Relaxed crystal structures

Rb2FeTiO4 (Cmc21), relaxed in r2SCAN+U:
{"group": "Cmc2_1", "cell": {"a": 6.06, "b": 12.338, "c": 7.925}, "sites": [["Rb", "4a", 0, 0.5649, 0.06], ["Rb", "4a", 0, 0.9152, 0.9143], ["Fe", "4a", 0, 0.3049, 0.1445], ["Ti", "4a", 0, 0.1909, 0.8543], ["O", "4a", 0, 0.337, 0.8839], ["O", "4a", 0, 0.1424, 0.07], ["O", "8b", 0.2579, 0.3645, 0.2451]]}

Rb2FeTiO4 (C2221), relaxed in r2SCAN+U:
{"group": "C222_1", "cell": {"a": 7.78, "b": 8.59, "c": 8.51}, "sites": [["Rb", "4a", 0.7201, 0, 0], ["Rb", "4b", 0, 0.2266, 0.25], ["Fe", "4a", 0.2851, 0, 0], ["Ti", "4b", 0, 0.7928, 0.25], ["O", "8c", 0.1785, 0.9193, 0.1923], ["O", "8c", 0.4265, 0.1807, 0.0814]]}

Rb2FeTiO4 (Fddd), relaxed in r2SCAN+U:
{"group": "Fddd", "origin": 2, "cell": {"a": 5.257, "b": 12.084, "c": 20.166}, "sites": [["Ti", "8a", 0.125, 0.125, 0.125], ["Fe", "8b", 0.625, 0.125, 0.125], ["Rb", "16g", 0.125, 0.125, 0.4504], ["O", "32h", 0.3537, 0.2096, 0.0789]]}

Rb2FeTiO4 (C2), relaxed in r2SCAN+U:
{"group": "C2", "cell": {"a": 7.459, "b": 10.907, "c": 5.427, "beta": 111.35}, "sites": [["Fe", "2a", 0, 0, 0], ["Ti", "2b", 0, 0.0167, 0.5], ["Rb", "2a", 0, 0.3171, 0], ["Rb", "2b", 0, 0.6933, 0.5], ["O", "4c", 0.136, -0.0797, 0.783], ["O", "4c", 0.1323, 1.1025, 0.3314]]}

Fe2TiO4 (Imma), relaxed in r2SCAN+U:
{"group": "Imma", "cell": {"a": 5.866, "b": 5.977, "c": 8.93}, "sites": [["Fe", "4e", 0, 0.25, 0.1376], ["Ti", "4b", 0, 0, 0.5], ["Fe", "4d", 0.25, 0.25, 0.75], ["O", "8h", 0, 0.995, 0.282], ["O", "8i", 0.2743, 0.25, 0.9972]]}
